Relaxed structures from a DFT study of a Ge dangling bond (backed by two Ge and one Si) near the interface of SiO2 on relaxed Si0.25Ge0.75(001)

They can include metastable forms and reference structures, such as a clean host or a free molecule. Learned potentials proposed many of the starting structures, and made any amorphous part.

A periodic cell (Ge70H3O72Si66, charge -1), relaxed in r2SCAN:
211
Lattice="11.2212 0 0 0 11.2212 0 0.0683 0.5976 30.4881" pbc="T T T"
Ge 6.858 1.33 0.12
O 10.605 5.57 0.129
O 11.143 0.302 0.369
O 3.588 11.126 0.444
Ge 1.69 7.435 0.508
O 5.377 9.302 0.457
Si 4.825 4.787 0.742
Si 6.684 6.387 0.736
Si 0.973 1.475 0.82
Si 9.65 4.499 0.899
Si 10.055 10.388 0.857
Si 5.894 8.391 1.712
Si 2.787 0.385 1.812
Ge 5.742 2.848 1.843
Ge 8.262 0.255 1.939
Ge 2.928 5.809 1.876
Ge 0.097 8.653 1.972
Ge 11.05 3.026 2.117
Ge 8.311 5.742 2.332
Ge 4.203 1.63 3.306
Ge 1.462 4.404 3.328
Ge 4.312 7.27 3.283
Ge 7.074 9.852 3.299
Ge 1.591 10.036 3.312
Ge 9.863 7.268 3.423
Ge 9.68 1.567 3.487
Ge 6.988 4.161 3.554
Ge 0.031 0.142 4.732
Si 2.837 3.001 4.746
Si 2.921 8.626 4.74
Ge 5.591 11.309 4.666
Ge 5.579 5.737 4.776
Ge 0.033 5.78 4.775
Si 8.474 8.62 4.812
Si 8.436 2.938 4.965
Ge 1.435 1.597 6.122
Ge 1.477 7.223 6.116
Ge 7.066 7.167 6.13
Si 4.239 9.979 6.145
Ge 6.998 1.487 6.175
Si 4.179 4.364 6.164
Si 9.856 4.373 6.192
Si 9.859 9.98 6.161
Ge 2.847 0.158 7.533
Ge 5.592 2.958 7.542
Ge 5.636 8.593 7.529
Ge 0.027 2.981 7.562
Ge 2.824 5.772 7.557
Ge 8.46 5.762 7.568
Ge 0.03 8.595 7.552
Ge 8.463 11.346 7.57
Ge 4.205 1.579 9.002
Ge 9.84 1.574 8.988
Ge 7.052 4.331 8.977
Ge 1.438 4.359 8.997
Ge 4.226 7.197 8.969
Ge 9.832 7.194 8.996
Ge 1.456 9.973 8.992
Ge 7.055 9.951 8.991
Si 2.845 2.995 10.393
Si 8.469 2.968 10.38
Ge 11.215 5.739 10.398
Ge 5.611 5.751 10.369
Si 2.858 8.585 10.386
Si 8.436 8.587 10.388
Ge 0.024 11.373 10.408
Ge 5.638 11.375 10.396
Si 9.808 9.959 11.737
Ge 1.463 1.609 11.791
Ge 7.082 1.596 11.786
Si 9.82 4.327 11.775
Si 4.213 4.367 11.763
Ge 1.45 7.155 11.752
Ge 7.03 7.179 11.763
Si 4.239 9.962 11.753
Ge 8.422 5.723 13.142
Ge 11.181 8.542 13.085
Ge 2.906 11.385 13.148
Ge 11.242 3.006 13.213
Ge 5.655 3.052 13.157
Ge 2.825 5.715 13.2
Ge 5.589 8.57 13.185
Ge 8.483 11.363 13.181
Ge 1.391 9.957 14.417
Ge 4.339 1.606 14.578
Ge 9.842 1.598 14.632
Ge 9.834 7.088 14.552
Ge 4.138 7.186 14.631
Ge 7.086 9.917 14.578
Ge 1.448 4.34 14.725
Ge 6.997 4.458 14.681
Si 8.51 8.526 15.935
Si 2.664 8.594 15.917
Si 2.884 2.871 16.048
Si 8.427 3.017 15.986
Ge 0.085 11.346 15.955
Ge 5.759 11.365 15.998
Ge 11.242 5.817 16.135
Ge 5.562 5.92 16.141
Ge 3.772 10.368 17.032
Si 2.042 0.858 17.13
Si 10.313 9.511 17.114
Si 7.218 1.548 17.342
Si 0.837 7.833 17.259
Si 4.266 4.297 17.385
Si 7.059 7.386 17.429
Ge 9.901 4.207 17.487
H 10.92 3.165 17.975
O 8.423 0.903 18.295
O 7.734 6.271 18.397
Si 5.555 2.67 18.544
O 3.299 5.078 18.51
O 6.494 8.548 18.464
H 3.973 10.014 18.502
O 9.899 9.941 18.657
O 1.866 0.804 18.793
O 1.032 7.708 18.911
O 4.371 1.615 18.987
Si 8.884 5.504 19.23
Si 9.015 11.084 19.385
Si 2.933 1.588 19.729
O 0.893 5.224 19.667
Si 2.383 4.626 19.77
O 9.946 6.618 19.768
O 2.277 3.043 19.864
O 6.242 3.175 19.924
Si 0.326 6.712 19.976
Si 6.66 9.156 19.959
O 7.714 10.374 20.05
O 9.973 0.62 20.475
O 8.162 4.838 20.531
O 5.217 9.691 20.503
Si 6.716 4.269 20.996
O 5.582 5.424 21.036
O 7.151 7.998 21.002
O 3.195 0.995 21.192
O 2.984 5.126 21.173
O 3.973 7.51 21.279
O 0.659 7.17 21.484
Si 4.228 5.975 21.714
Si 4.428 8.99 21.745
Si 10.565 11.474 21.952
O 3.137 9.829 22.212
O 10.048 9.963 22.176
O 0.956 11.449 22.186
O 6.848 3.506 22.399
Si 2.565 11.345 22.388
Si 6.944 7.976 22.613
O 5.549 8.775 22.924
O 9.927 1.259 23.037
Si 0.509 6.912 23.07
O 6.899 6.46 23.157
O 4.234 5.82 23.323
O 11.009 5.501 23.379
O 8.162 8.653 23.379
Si 9.67 9.151 23.51
O 10.778 8.022 23.737
O 3.1 0.65 23.82
O 1.943 6.985 23.789
Si 6.572 3.053 23.921
O 5.194 2.234 24.06
O 7.726 2.008 24.347
Si 9.338 1.965 24.367
O 9.858 3.471 24.382
Si 3.217 6.299 24.495
Si 10.141 5.014 24.659
Si 7.173 5.926 24.672
O 6.577 4.419 24.811
O 8.775 5.857 24.846
O 9.65 10.089 24.786
Si 4.09 1.383 24.885
O 2.8 5.011 25.356
O 3.932 7.396 25.432
O 9.81 1.226 25.727
O 3.192 2.444 25.698
O 6.52 6.999 25.702
O 10.995 5.185 26.009
Si 10.221 10.911 26.018
O 4.776 11.589 25.952
O 0.614 10.779 26.11
Si 3.228 3.879 26.421
Si 5.184 7.604 26.442
O 5.222 9.169 26.857
O 4.668 4.197 27.069
Si 4.52 10.597 27.236
O 2.905 10.446 27.347
O 9.586 10.29 27.368
Si 1.427 11.037 27.499
O 2.197 3.85 27.636
Si 10.746 5.107 27.602
O 1.316 1.392 27.793
O 4.991 6.719 27.78
O 9.245 5.624 27.936
O 10.945 3.577 28.138
Si 5.25 5.173 28.22
O 6.821 4.803 28.3
O 0.606 6.105 28.291
Si 1.173 2.875 28.395
Si 10.31 9.755 28.717
O 0.646 10.241 28.672
O 5.034 11.159 28.665
O 10.365 8.156 28.88
Si 8.085 5.46 29.055
Si 0.208 7.091 29.525
O 4.54 4.976 29.654
O 7.538 6.851 29.735
O 1.55 2.838 29.953
O 9.5 10.381 29.953
O 8.701 4.508 30.227
Si 5.166 11.399 30.322
H 2.76 9.058 30.469

A periodic cell (Ge70H3O72Si66, charge +1), relaxed in r2SCAN:
211
Lattice="11.2212 0 0 0 11.2212 0 0.0683 0.5976 30.4881" pbc="T T T"
O 10.521 5.55 0.084
O 11.129 0.334 0.36
O 5.398 9.318 0.446
O 3.564 11.122 0.411
Ge 1.631 7.425 0.452
Ge 6.578 1.186 0.744
Si 4.749 4.871 0.686
Si 6.675 6.373 0.706
Si 0.974 1.498 0.809
Si 10.084 10.376 0.805
Si 9.615 4.467 0.887
Si 5.887 8.368 1.7
Si 2.757 0.364 1.802
Ge 2.877 5.847 1.861
Ge 5.655 3.061 1.98
Ge 0.092 8.652 1.952
Ge 8.372 0.215 2.062
Ge 11.063 3.049 2.108
Ge 8.307 5.755 2.314
Ge 4.191 1.554 3.318
Ge 1.469 4.414 3.328
Ge 4.301 7.271 3.275
Ge 7.034 9.802 3.327
Ge 1.586 10.019 3.308
Ge 9.873 7.266 3.41
Ge 9.745 1.617 3.54
Ge 7.037 4.232 3.636
Si 2.853 3.02 4.744
Si 2.924 8.626 4.743
Ge 5.611 11.299 4.708
Ge 0.061 0.138 4.751
Ge 0.043 5.787 4.778
Ge 5.569 5.779 4.813
Si 8.501 8.613 4.82
Si 8.453 2.944 5.008
Ge 1.465 1.597 6.13
Ge 1.484 7.228 6.124
Ge 7.011 1.493 6.205
Si 4.188 4.367 6.176
Si 9.876 4.392 6.212
Ge 7.072 7.191 6.155
Si 4.235 9.971 6.166
Si 9.872 9.986 6.171
Ge 2.862 0.164 7.554
Ge 0.051 2.991 7.571
Ge 5.6 2.966 7.561
Ge 2.826 5.778 7.567
Ge 8.472 5.778 7.585
Ge 0.04 8.601 7.562
Ge 5.643 8.604 7.556
Ge 8.478 11.342 7.587
Ge 4.218 1.583 9.02
Ge 9.859 1.575 8.992
Ge 7.061 4.342 8.988
Ge 1.453 4.364 9.012
Ge 4.235 7.195 8.98
Ge 9.846 7.205 9.011
Ge 1.465 9.978 9.002
Ge 7.064 9.959 9.01
Si 2.856 2.998 10.406
Si 8.486 2.974 10.378
Ge 11.226 5.745 10.409
Ge 5.622 5.756 10.384
Si 2.867 8.588 10.392
Si 8.446 8.592 10.4
Ge 0.038 11.378 10.419
Ge 5.65 11.383 10.412
Si 9.817 9.965 11.745
Ge 1.473 1.614 11.803
Ge 7.096 1.605 11.792
Si 9.83 4.33 11.78
Si 4.223 4.37 11.774
Ge 1.464 7.161 11.761
Ge 7.041 7.185 11.774
Si 4.248 9.964 11.76
Ge 8.432 5.725 13.146
Ge 11.19 8.545 13.091
Ge 0.03 3.011 13.221
Ge 5.669 3.059 13.164
Ge 2.836 5.719 13.208
Ge 5.597 8.575 13.192
Ge 2.916 11.388 13.155
Ge 8.497 11.372 13.187
Ge 1.399 9.96 14.42
Ge 4.349 1.61 14.579
Ge 9.851 1.605 14.64
Ge 9.843 7.088 14.555
Ge 4.15 7.188 14.639
Ge 7.094 9.924 14.579
Ge 1.456 4.346 14.732
Ge 7.009 4.466 14.687
Si 8.516 8.528 15.929
Si 2.673 8.597 15.917
Si 2.894 2.875 16.046
Si 8.439 3.027 15.989
Ge 0.09 11.347 15.955
Ge 5.766 11.371 15.997
Ge 11.249 5.819 16.14
Ge 5.575 5.921 16.146
Ge 3.781 10.372 17.028
Si 2.05 0.86 17.122
Si 10.316 9.51 17.108
Si 7.225 1.556 17.338
Si 0.845 7.838 17.259
Si 4.277 4.299 17.389
Si 7.068 7.391 17.433
Ge 9.913 4.209 17.496
H 10.936 3.163 17.965
O 8.438 0.899 18.263
O 7.751 6.277 18.392
O 3.314 5.089 18.504
O 6.497 8.551 18.46
H 3.987 10.015 18.496
Si 5.56 2.667 18.55
O 9.89 9.928 18.646
O 1.87 0.801 18.78
O 1.037 7.715 18.906
O 4.376 1.606 18.975
Si 8.893 5.509 19.238
Si 9.013 11.082 19.367
Si 2.936 1.589 19.716
O 0.906 5.229 19.652
O 2.284 3.046 19.832
Si 2.394 4.629 19.762
O 9.958 6.619 19.777
O 6.237 3.175 19.931
Si 0.339 6.714 19.974
Si 6.657 9.168 19.955
O 7.703 10.394 20.032
O 9.978 0.617 20.447
O 8.166 4.835 20.529
O 5.21 9.694 20.494
Si 6.719 4.272 20.997
O 5.594 5.434 21.042
O 7.157 8.021 21.005
O 3.187 1.001 21.183
O 2.997 5.111 21.17
O 3.965 7.509 21.259
O 0.688 7.161 21.482
Si 4.231 5.979 21.704
Si 4.414 8.99 21.729
Si 10.556 11.46 21.924
O 10.049 9.942 22.139
O 3.121 9.827 22.192
O 0.943 11.453 22.181
O 6.851 3.509 22.403
Si 2.551 11.341 22.367
Si 6.936 8 22.614
O 5.527 8.775 22.918
O 9.884 1.227 23.006
Si 0.518 6.911 23.065
O 6.91 6.482 23.158
O 4.234 5.842 23.317
O 11.054 5.484 23.387
O 8.135 8.703 23.395
Si 9.665 9.148 23.481
O 10.74 7.989 23.708
O 3.091 0.644 23.803
O 1.941 7.022 23.81
Si 6.568 3.059 23.921
O 5.175 2.261 24.073
Si 9.316 1.955 24.327
O 9.819 3.466 24.299
O 7.702 1.994 24.358
Si 3.214 6.308 24.487
Si 10.14 4.99 24.625
Si 7.192 5.931 24.66
O 6.589 4.428 24.814
O 8.795 5.862 24.835
O 9.713 10.092 24.756
Si 4.069 1.386 24.86
O 2.784 5.003 25.327
O 3.937 7.37 25.464
O 9.83 1.244 25.693
O 3.163 2.42 25.703
O 6.543 6.994 25.713
O 4.753 11.577 25.93
O 10.967 5.085 26.007
Si 10.247 10.933 25.981
O 0.64 10.803 26.122
Si 3.196 3.871 26.389
Si 5.205 7.585 26.443
O 5.231 9.154 26.879
O 4.635 4.185 27.055
Si 4.519 10.583 27.196
O 9.588 10.318 27.333
O 2.919 10.429 27.409
Si 1.435 11.026 27.518
O 2.169 3.857 27.615
Si 10.714 5.044 27.589
O 5.036 6.703 27.798
O 1.349 1.372 27.86
O 9.202 5.529 27.947
O 10.936 3.539 28.187
Si 5.221 5.144 28.206
O 0.544 6.092 28.26
Si 1.185 2.871 28.403
O 6.769 4.692 28.367
O 5.073 11.193 28.63
Si 10.287 9.759 28.675
O 0.632 10.214 28.674
O 10.299 8.16 28.863
Si 8.051 5.373 29.063
Si 0.13 7.073 29.481
O 4.482 4.96 29.642
O 7.532 6.787 29.726
O 9.482 10.408 29.919
O 1.582 2.865 29.966
O 8.635 4.415 30.265
Si 5.077 11.33 30.252
H 2.711 9.035 30.406

A periodic cell (Ge70H3O72Si66, net moment 1 μB), relaxed in r2SCAN:
211
Lattice="11.2212 0 0 0 11.2212 0 0.0683 0.5976 30.4881" pbc="T T T"
O 10.554 5.551 0.099
O 11.152 0.318 0.352
O 5.403 9.311 0.44
O 3.59 11.132 0.433
Ge 6.698 1.228 0.503
Ge 1.661 7.418 0.48
Si 4.789 4.825 0.718
Si 6.681 6.375 0.722
Si 0.983 1.488 0.814
Si 10.09 10.38 0.824
Si 9.629 4.474 0.893
Si 5.896 8.379 1.702
Si 2.776 0.378 1.813
Ge 5.672 2.954 1.946
Ge 2.905 5.822 1.872
Ge 8.354 0.211 2.024
Ge 0.1 8.648 1.96
Ge 11.061 3.036 2.112
Ge 8.311 5.745 2.322
Ge 4.177 1.599 3.334
Ge 1.462 4.411 3.335
Ge 4.306 7.274 3.277
Ge 7.052 9.828 3.313
Ge 1.589 10.028 3.311
Ge 9.864 7.27 3.417
Ge 9.721 1.601 3.524
Ge 7.014 4.202 3.602
Ge 0.046 0.137 4.748
Si 2.921 8.627 4.743
Ge 5.596 11.308 4.689
Si 2.83 3.009 4.76
Ge 0.033 5.787 4.778
Ge 5.569 5.758 4.795
Si 8.482 8.615 4.819
Si 8.442 2.944 4.993
Ge 1.44 1.598 6.139
Ge 1.478 7.226 6.122
Ge 7.066 7.177 6.146
Ge 7.002 1.489 6.193
Si 4.178 4.367 6.174
Si 9.864 4.384 6.207
Si 4.236 9.976 6.157
Si 9.861 9.98 6.169
Ge 2.851 0.16 7.547
Ge 5.637 8.598 7.544
Ge 0.031 2.986 7.574
Ge 5.593 2.963 7.553
Ge 2.823 5.775 7.565
Ge 8.462 5.769 7.58
Ge 0.033 8.597 7.56
Ge 8.468 11.345 7.582
Ge 4.208 1.581 9.014
Ge 9.843 1.575 8.996
Ge 7.053 4.335 8.986
Ge 1.441 4.363 9.008
Ge 4.227 7.198 8.977
Ge 9.836 7.199 9.007
Ge 1.457 9.975 9.001
Ge 7.057 9.955 9.003
Si 2.847 2.997 10.402
Si 8.471 2.97 10.385
Ge 11.217 5.741 10.406
Ge 5.613 5.754 10.378
Si 2.859 8.586 10.393
Si 8.438 8.589 10.396
Ge 0.027 11.376 10.416
Ge 5.641 11.379 10.407
Si 9.81 9.962 11.744
Ge 1.465 1.612 11.8
Ge 7.085 1.601 11.793
Si 9.821 4.329 11.781
Si 4.215 4.369 11.771
Ge 1.453 7.158 11.759
Ge 7.032 7.181 11.77
Si 4.24 9.963 11.759
Ge 8.424 5.724 13.147
Ge 11.183 8.544 13.091
Ge 11.243 3.008 13.22
Ge 5.658 3.055 13.164
Ge 2.827 5.717 13.206
Ge 5.59 8.572 13.19
Ge 2.908 11.387 13.155
Ge 8.486 11.367 13.187
Ge 1.392 9.959 14.422
Ge 4.341 1.608 14.582
Ge 9.843 1.601 14.638
Ge 9.836 7.088 14.555
Ge 4.142 7.187 14.637
Ge 7.087 9.921 14.581
Ge 1.449 4.343 14.731
Ge 7 4.462 14.686
Si 8.51 8.527 15.934
Si 2.665 8.595 15.919
Si 8.43 3.022 15.989
Ge 0.084 11.347 15.958
Ge 5.759 11.367 16.001
Si 2.886 2.873 16.051
Ge 11.242 5.819 16.139
Ge 5.566 5.921 16.147
Ge 3.772 10.369 17.033
Si 2.043 0.859 17.129
Si 10.312 9.51 17.113
Si 7.219 1.553 17.341
Si 0.838 7.835 17.261
Si 4.269 4.299 17.39
Si 7.061 7.39 17.433
Ge 9.904 4.21 17.493
H 10.926 3.167 17.972
O 8.428 0.901 18.28
O 7.741 6.279 18.399
Si 5.555 2.669 18.549
O 3.306 5.084 18.514
O 6.492 8.552 18.464
H 3.973 10.012 18.502
O 9.891 9.933 18.654
O 1.866 0.803 18.79
O 1.032 7.711 18.911
O 4.371 1.61 18.982
Si 8.887 5.509 19.236
Si 9.011 11.084 19.377
Si 2.933 1.589 19.724
O 0.898 5.226 19.664
Si 2.388 4.627 19.771
O 9.951 6.619 19.779
O 2.279 3.044 19.853
O 6.235 3.176 19.931
Si 0.332 6.713 19.978
Si 6.655 9.164 19.959
O 7.706 10.386 20.044
O 9.975 0.618 20.461
O 8.163 4.837 20.531
O 5.211 9.695 20.501
Si 6.716 4.271 20.998
O 5.587 5.43 21.043
O 7.152 8.011 21.005
O 3.191 0.997 21.189
O 2.989 5.117 21.178
O 3.965 7.511 21.265
O 0.676 7.165 21.486
Si 4.228 5.979 21.71
Si 4.417 8.99 21.736
Si 10.559 11.465 21.937
O 3.125 9.827 22.203
O 10.053 9.948 22.154
O 0.948 11.455 22.186
O 6.853 3.508 22.402
Si 2.557 11.343 22.378
Si 6.938 7.99 22.615
O 5.532 8.772 22.922
O 9.898 1.237 23.021
Si 0.514 6.911 23.07
O 6.909 6.473 23.159
O 4.235 5.84 23.322
O 11.039 5.489 23.387
O 8.143 8.689 23.387
Si 9.667 9.149 23.493
O 10.751 7.999 23.722
O 3.096 0.645 23.813
O 1.941 7.011 23.806
Si 6.571 3.057 23.921
O 5.184 2.249 24.065
Si 9.325 1.957 24.346
O 9.838 3.465 24.333
O 7.712 2 24.356
Si 3.215 6.307 24.494
Si 10.143 4.997 24.641
Si 7.186 5.928 24.666
O 6.583 4.425 24.813
O 8.788 5.857 24.84
O 9.689 10.092 24.768
Si 4.08 1.385 24.87
O 2.791 5.005 25.336
O 3.935 7.38 25.459
O 9.821 1.235 25.71
O 3.179 2.431 25.701
O 6.535 6.996 25.71
O 4.768 11.582 25.938
O 10.98 5.122 26.011
Si 10.238 10.922 25.997
O 0.631 10.795 26.115
Si 3.211 3.875 26.402
Si 5.2 7.592 26.448
O 5.231 9.161 26.872
O 4.649 4.194 27.061
Si 4.522 10.59 27.212
O 9.591 10.301 27.347
O 2.916 10.435 27.376
Si 1.435 11.029 27.508
O 2.18 3.854 27.621
Si 10.729 5.067 27.598
O 1.34 1.379 27.833
O 5.025 6.71 27.796
O 9.221 5.563 27.945
O 10.943 3.551 28.17
Si 5.236 5.154 28.216
O 6.793 4.73 28.34
O 0.572 6.095 28.273
Si 1.184 2.871 28.402
O 5.056 11.184 28.643
Si 10.302 9.754 28.693
O 0.644 10.219 28.669
O 10.329 8.155 28.873
Si 8.066 5.403 29.063
Si 0.165 7.077 29.502
O 4.512 4.962 29.651
O 7.535 6.808 29.73
O 9.498 10.4 29.932
O 1.579 2.855 29.961
O 8.662 4.444 30.25
Si 5.121 11.358 30.279
H 2.735 9.034 30.431

A periodic cell (Ge70H3O72Si66, charge +1), relaxed in HSE06:
211
Lattice="11.2212 0 0 0 11.2212 0 0.0683 0.5976 30.4881" pbc="T T T"
O 10.502 5.56 0.094
O 11.127 0.325 0.37
O 5.402 9.309 0.448
O 3.569 11.109 0.426
Ge 1.627 7.417 0.459
Si 4.748 4.88 0.701
Si 6.678 6.369 0.727
Ge 6.558 1.155 0.807
Si 0.972 1.492 0.798
Si 10.092 10.363 0.808
Si 9.608 4.47 0.898
Si 5.885 8.364 1.707
Si 2.751 0.363 1.804
Ge 2.875 5.848 1.874
Ge 5.651 3.068 1.997
Ge 0.097 8.646 1.961
Ge 8.398 0.201 2.082
Ge 11.071 3.05 2.103
Ge 8.309 5.755 2.332
Ge 4.182 1.552 3.326
Ge 1.469 4.414 3.336
Ge 4.298 7.275 3.281
Ge 7.03 9.801 3.333
Ge 1.585 10.023 3.315
Ge 9.872 7.272 3.422
Ge 9.754 1.626 3.549
Ge 7.038 4.234 3.653
Si 2.924 8.631 4.749
Ge 5.605 11.297 4.712
Ge 0.063 0.139 4.758
Si 2.853 3.021 4.751
Ge 0.042 5.788 4.783
Ge 5.567 5.782 4.816
Si 8.501 8.618 4.829
Si 8.456 2.945 5.017
Ge 1.465 1.6 6.137
Ge 1.483 7.23 6.127
Ge 7.009 1.492 6.207
Si 4.187 4.371 6.179
Si 9.877 4.395 6.217
Ge 7.072 7.193 6.159
Si 4.233 9.973 6.172
Si 9.871 9.99 6.176
Ge 2.861 0.166 7.558
Ge 0.051 2.993 7.573
Ge 5.598 2.969 7.56
Ge 2.826 5.778 7.568
Ge 8.472 5.78 7.586
Ge 0.039 8.603 7.564
Ge 5.642 8.607 7.557
Ge 8.477 11.345 7.59
Ge 4.217 1.587 9.023
Ge 9.858 1.58 8.994
Ge 7.061 4.343 8.988
Ge 1.452 4.367 9.016
Ge 4.233 7.199 8.981
Ge 9.844 7.209 9.014
Ge 1.464 9.98 9.006
Ge 7.064 9.961 9.013
Si 2.855 3.002 10.408
Si 8.485 2.978 10.379
Ge 11.225 5.748 10.409
Ge 5.621 5.759 10.382
Si 2.867 8.591 10.393
Si 8.444 8.594 10.402
Ge 0.037 11.382 10.421
Ge 5.65 11.386 10.412
Si 9.817 9.968 11.742
Ge 1.473 1.617 11.805
Ge 7.097 1.609 11.79
Si 9.829 4.334 11.778
Si 4.223 4.374 11.771
Ge 1.464 7.164 11.761
Ge 7.039 7.187 11.775
Si 4.247 9.967 11.757
Ge 8.432 5.727 13.144
Ge 11.189 8.549 13.088
Ge 11.249 3.017 13.218
Ge 5.669 3.063 13.159
Ge 2.837 5.723 13.205
Ge 5.593 8.579 13.191
Ge 2.918 11.39 13.154
Ge 8.497 11.373 13.182
Ge 1.401 9.962 14.418
Ge 4.351 1.613 14.575
Ge 9.849 1.608 14.634
Ge 9.843 7.094 14.551
Ge 4.146 7.194 14.641
Ge 7.096 9.928 14.575
Ge 1.456 4.352 14.727
Ge 7.009 4.466 14.684
Si 8.517 8.533 15.924
Si 2.666 8.602 15.92
Ge 0.094 11.354 15.942
Si 2.895 2.88 16.034
Si 8.438 3.026 15.986
Ge 5.767 11.376 15.991
Ge 11.245 5.824 16.132
Ge 5.577 5.923 16.141
Ge 3.779 10.382 17.022
Si 2.053 0.872 17.11
Si 10.318 9.521 17.096
Si 7.222 1.561 17.337
Si 0.836 7.842 17.257
Si 4.275 4.299 17.377
Si 7.076 7.388 17.426
Ge 9.921 4.205 17.486
H 10.944 3.157 17.953
O 8.421 0.911 18.279
O 7.772 6.274 18.37
Si 5.55 2.669 18.537
O 3.312 5.082 18.492
O 6.503 8.54 18.457
H 3.984 10.027 18.491
O 9.893 9.953 18.628
O 1.863 0.826 18.764
O 4.365 1.61 18.95
O 1.016 7.712 18.903
Si 8.896 5.497 19.227
Si 9.012 11.089 19.365
O 0.913 5.23 19.645
Si 2.934 1.596 19.704
O 2.295 3.054 19.845
Si 2.401 4.634 19.755
O 9.956 6.596 19.787
O 6.21 3.174 19.924
Si 6.662 9.161 19.947
Si 0.335 6.706 19.974
O 7.713 10.38 20.024
O 9.974 0.615 20.453
O 8.155 4.815 20.502
O 5.217 9.693 20.477
Si 6.713 4.259 20.987
O 7.153 8.019 21.001
O 5.597 5.424 21.057
O 3.193 0.999 21.164
O 3.003 5.133 21.154
O 3.99 7.516 21.271
O 0.679 7.152 21.482
Si 4.237 5.983 21.707
Si 4.431 9.002 21.723
Si 10.569 11.47 21.924
O 3.137 9.838 22.183
O 10.068 9.958 22.158
O 0.956 11.463 22.166
O 6.862 3.492 22.387
Si 2.562 11.349 22.353
Si 6.94 8.011 22.608
O 5.545 8.808 22.91
O 9.912 1.241 23.01
Si 0.514 6.911 23.065
O 6.895 6.5 23.163
O 4.219 5.839 23.317
O 11.039 5.493 23.391
O 8.151 8.697 23.374
Si 9.673 9.152 23.484
O 10.752 8.001 23.71
O 3.1 0.653 23.789
O 1.933 7.013 23.814
Si 6.581 3.051 23.906
O 5.208 2.225 24.061
Si 9.341 1.958 24.333
O 9.868 3.458 24.332
O 7.732 2.014 24.354
Si 3.208 6.307 24.488
Si 10.138 4.995 24.633
Si 7.177 5.927 24.651
Si 4.084 1.38 24.847
O 6.57 4.425 24.787
O 8.775 5.838 24.826
O 9.688 10.075 24.774
O 2.792 5.008 25.338
O 3.935 7.371 25.461
O 9.834 1.228 25.695
O 3.196 2.432 25.683
O 6.534 6.983 25.714
O 4.745 11.568 25.93
O 10.951 5.127 26.016
Si 10.238 10.917 25.987
O 0.628 10.772 26.121
Si 3.206 3.87 26.389
Si 5.201 7.582 26.441
O 5.224 9.149 26.879
O 4.632 4.186 27.078
Si 4.511 10.576 27.193
O 9.582 10.318 27.345
O 2.914 10.424 27.407
Si 1.427 11.012 27.508
O 2.166 3.835 27.601
Si 10.705 5.044 27.595
O 1.337 1.36 27.831
O 5.036 6.703 27.795
O 9.197 5.519 27.968
O 10.932 3.528 28.159
Si 5.218 5.15 28.219
O 0.538 6.074 28.283
Si 1.175 2.855 28.38
O 6.762 4.691 28.389
O 5.064 11.185 28.631
Si 10.288 9.753 28.677
O 0.63 10.211 28.674
O 10.306 8.156 28.857
Si 8.046 5.369 29.082
Si 0.121 7.067 29.49
O 4.483 4.981 29.655
O 7.527 6.779 29.747
O 1.566 2.84 29.943
O 9.489 10.395 29.927
O 8.629 4.41 30.282
Si 5.066 11.31 30.252
H 2.706 9.02 30.395
